Relaxed structures: AuO

Films of AuO with (110) faces were cut to different thicknesses. Each has the bulk's composition, and bare surfaces. The in-plane lattice was held at the bulk's, and all atoms relaxed.

The (110) surface of AuO (I41/a), 4.8 Å film, relaxed in r2SCAN:
16
Lattice="6.8822 0.0167 0 -0.1398 6.8808 0 0 0 16.4495" pbc="T T F"
Au 3.531 1.697 6.485
O 0.86 3.364 6.485
O 1.861 0.606 6.567
O 5.232 2.635 6.676
Au 0.057 1.599 6.862
Au -0.055 4.964 7.216
Au 2.604 5.835 7.596
O 5.93 6.801 7.61
O 3.449 4.263 8.839
Au 4.479 0.73 8.853
Au 5.289 3.408 9.234
Au 1.774 3.356 9.587
O 0.716 5.039 9.774
O 2.808 1.575 9.882
O 0.027 2.513 9.965
Au 1.615 6.761 9.965

The (110) surface of AuO (I41/a), 4.8 Å film, relaxed in PBEsol:
16
Lattice="6.8427 0.0047 0 -0.1509 6.841 0 0 0 16.4495" pbc="T T F"
Au 3.5 1.656 6.468
O 0.839 3.348 6.48
O 1.837 0.589 6.558
O 5.184 2.599 6.612
Au 0.044 1.586 6.856
Au -0.065 4.932 7.223
Au 2.568 5.801 7.618
O 5.896 6.742 7.611
Au 4.447 0.728 8.832
O 3.431 4.221 8.838
Au 5.257 3.381 9.227
Au 1.761 3.343 9.593
O 0.714 5.023 9.837
O 2.799 1.573 9.891
O 0.018 2.508 9.969
Au 1.619 6.727 9.981

The (110) surface of AuO (I41/a), 7.2 Å film, relaxed in r2SCAN:
24
Lattice="6.8822 0.0167 0 -0.1398 6.8808 0 0 0 18.8418" pbc="T T F"
O 0.636 3.436 6.237
O 1.663 0.883 6.297
Au -0.002 1.728 6.965
Au 3.342 1.679 6.98
Au -0.019 5.068 7.016
O 5.116 2.573 7.557
Au 3.278 5.993 7.569
O 5.994 6.855 7.58
O 3.348 4.148 8.616
O 0.667 5.124 8.98
Au 1.721 0.004 9.421
Au 5.162 0.013 9.421
Au 1.651 3.445 9.421
Au 5.092 3.453 9.421
O 2.634 1.765 9.861
O -0.047 2.741 10.225
O 4.19 0.051 11.262
Au 0.024 0.896 11.273
O 5.067 4.333 11.284
Au 3.321 1.821 11.826
Au -0.04 5.21 11.862
Au 3.304 5.161 11.877
O 1.638 6.006 12.545
O 2.665 3.453 12.605

The (110) surface of AuO (I41/a), 7.2 Å film, relaxed in PBEsol:
24
Lattice="6.8427 0.0047 0 -0.1509 6.841 0 0 0 18.8418" pbc="T T F"
O 0.644 3.403 6.234
O 1.681 0.868 6.303
Au 3.35 1.633 7.007
Au 0.022 1.704 6.978
Au -0.017 5.022 7.023
O 5.107 2.512 7.571
Au 3.26 5.925 7.607
O 5.969 6.786 7.598
O 3.313 4.033 8.514
O 0.64 5.098 9.061
Au 1.711 0.001 9.421
Au 5.132 0.004 9.421
Au 1.635 3.422 9.421
Au 5.057 3.424 9.421
O 2.63 1.745 9.781
O -0.043 2.811 10.328
O 4.144 0.062 11.244
Au 0.01 0.918 11.235
O 5.006 4.336 11.271
Au 3.288 1.822 11.819
Au -0.08 5.211 11.835
Au 3.249 5.139 11.864
O 1.589 5.976 12.538
O 2.627 3.441 12.608

The (110) surface of AuO (I41/a), 9.6 Å film, relaxed in r2SCAN:
32
Lattice="6.8822 0.0167 0 -0.1398 6.8808 0 0 0 21.2342" pbc="T T F"
O 0.669 3.428 6.156
O 1.688 0.86 6.253
Au 0.031 1.721 6.89
Au 3.354 1.662 6.917
Au 0.073 5.064 6.965
O 5.114 2.56 7.453
O 6.1 6.847 7.561
Au 3.302 6.1 7.79
O 3.337 4.192 8.696
O 0.685 5.087 8.952
Au 5.073 3.384 9.309
Au 5.434 0.044 9.471
Au 1.653 3.41 9.468
Au 1.462 6.881 9.636
O 6.801 2.512 9.947
O 2.614 1.754 10.088
O 5.049 4.244 11.146
O 4.386 0.041 11.287
Au -0.103 5.279 11.598
Au 6.822 1.464 11.763
Au 3.371 5.167 11.766
Au 3.474 1.749 11.926
O 1.672 6.097 12.282
O 2.628 3.466 12.538
Au 0.719 3.458 13.444
O 0.036 0.643 13.673
O 4.3 1.727 13.782
Au 5.158 3.506 14.317
Au 1.681 6.709 14.269
Au 5.022 6.827 14.344
O 5.921 5.19 14.981
O 3.33 6.15 15.078

The (110) surface of AuO (I41/a), 9.6 Å film, relaxed in PBEsol:
32
Lattice="6.8427 0.0047 0 -0.1509 6.841 0 0 0 21.2342" pbc="T T F"
O 0.642 3.408 6.14
O 1.682 0.857 6.27
Au 3.336 1.646 6.941
Au 0.025 1.714 6.898
Au 0.053 5.035 6.959
O 5.078 2.535 7.451
O 6.053 6.793 7.572
Au 3.281 6.081 7.862
O 3.311 4.15 8.657
O 0.667 5.066 8.977
Au 5.042 3.36 9.308
Au 5.438 0.03 9.495
Au 1.643 3.401 9.483
Au 1.586 0.001 9.666
O 6.761 2.476 9.944
O 2.61 1.742 10.086
O 5.01 4.197 11.148
O 4.37 0.031 11.29
Au -0.116 5.256 11.568
Au 6.786 1.408 11.739
Au 3.329 5.126 11.751
Au 3.448 1.729 11.926
O 1.642 6.064 12.258
O 2.618 3.441 12.577
Au 0.687 3.427 13.373
O 0.038 0.64 13.662
O 4.273 1.711 13.783
Au 5.122 3.473 14.293
Au 1.66 6.678 14.276
Au 4.979 6.782 14.336
O 5.873 5.145 14.964
O 3.299 6.126 15.094

The (110) surface of AuO (I41/a), 12.0 Å film, relaxed in r2SCAN:
40
Lattice="6.8822 0.0167 0 -0.1398 6.8808 0 0 0 23.6265" pbc="T T F"
O 1.904 0.8 6.52
O 0.972 3.412 6.55
Au 0.149 1.71 7.048
Au 3.57 1.816 6.977
Au 0.048 5.071 7.028
O 5.284 2.757 7.42
O 6.012 6.836 7.469
Au 2.568 6.047 7.589
O 3.306 4.524 8.855
Au 5.126 0.038 9.233
Au 5.107 3.569 9.283
Au 1.644 3.617 9.59
Au 1.528 0.25 9.818
O 2.7 1.919 9.896
O 0.498 5.307 9.886
O 6.81 2.624 9.965
O 4.312 0.032 11.147
O 5.039 4.301 11.181
Au -0.035 1.72 11.813
Au 3.406 1.729 11.813
Au -0.105 5.161 11.813
Au 3.336 5.169 11.813
O 1.634 6.037 12.446
O 2.5 3.425 12.479
O 0.003 0.833 13.661
O 4.112 1.539 13.73
O 6.175 5.031 13.741
Au 5.284 3.208 13.809
Au 5.029 6.721 14.037
Au 1.565 6.769 14.343
Au 1.686 3.419 14.393
O 3.367 5.814 14.771
Au 4.104 4.291 16.037
O 1.529 0.7 16.206
O 0.66 3.502 16.158
Au 3.243 1.642 16.649
Au 6.663 1.747 16.579
Au 6.624 5.267 16.599
O 5.84 0.045 17.077
O 4.909 2.657 17.106

The (110) surface of AuO (I41/a), 12.0 Å film, relaxed in PBEsol:
40
Lattice="6.8427 0.0047 0 -0.1509 6.841 0 0 0 23.6265" pbc="T T F"
O 1.919 0.801 6.542
O 0.978 3.408 6.558
Au 3.573 1.805 7.008
Au 0.169 1.711 7.073
Au 0.067 5.051 7.068
O 5.269 2.754 7.419
O 5.988 6.789 7.487
Au 2.56 6.041 7.648
O 3.286 4.527 8.882
Au 5.1 0.039 9.233
Au 5.08 3.55 9.288
Au 1.629 3.615 9.607
Au 1.501 0.27 9.841
O 2.685 1.919 9.9
O 0.465 5.296 9.887
O 6.769 2.589 9.969
O 4.306 0.029 11.133
O 5 4.247 11.19
Au -0.038 1.71 11.813
Au 3.384 1.713 11.813
Au -0.113 5.131 11.813
Au 3.308 5.133 11.813
O 1.616 6.02 12.437
O 2.461 3.396 12.493
O -0.002 0.836 13.658
O 4.082 1.507 13.727
O 6.151 4.97 13.74
Au 5.266 3.155 13.786
Au 4.988 6.651 14.02
Au 1.537 6.716 14.338
Au 1.668 3.386 14.393
O 3.33 5.739 14.744
Au 4.056 4.225 15.979
O 0.629 3.478 16.14
O 1.499 0.672 16.207
Au 3.194 1.621 16.618
Au 6.598 1.715 16.554
Au 6.549 5.216 16.559
O 5.79 0.018 17.069
O 4.848 2.624 17.085
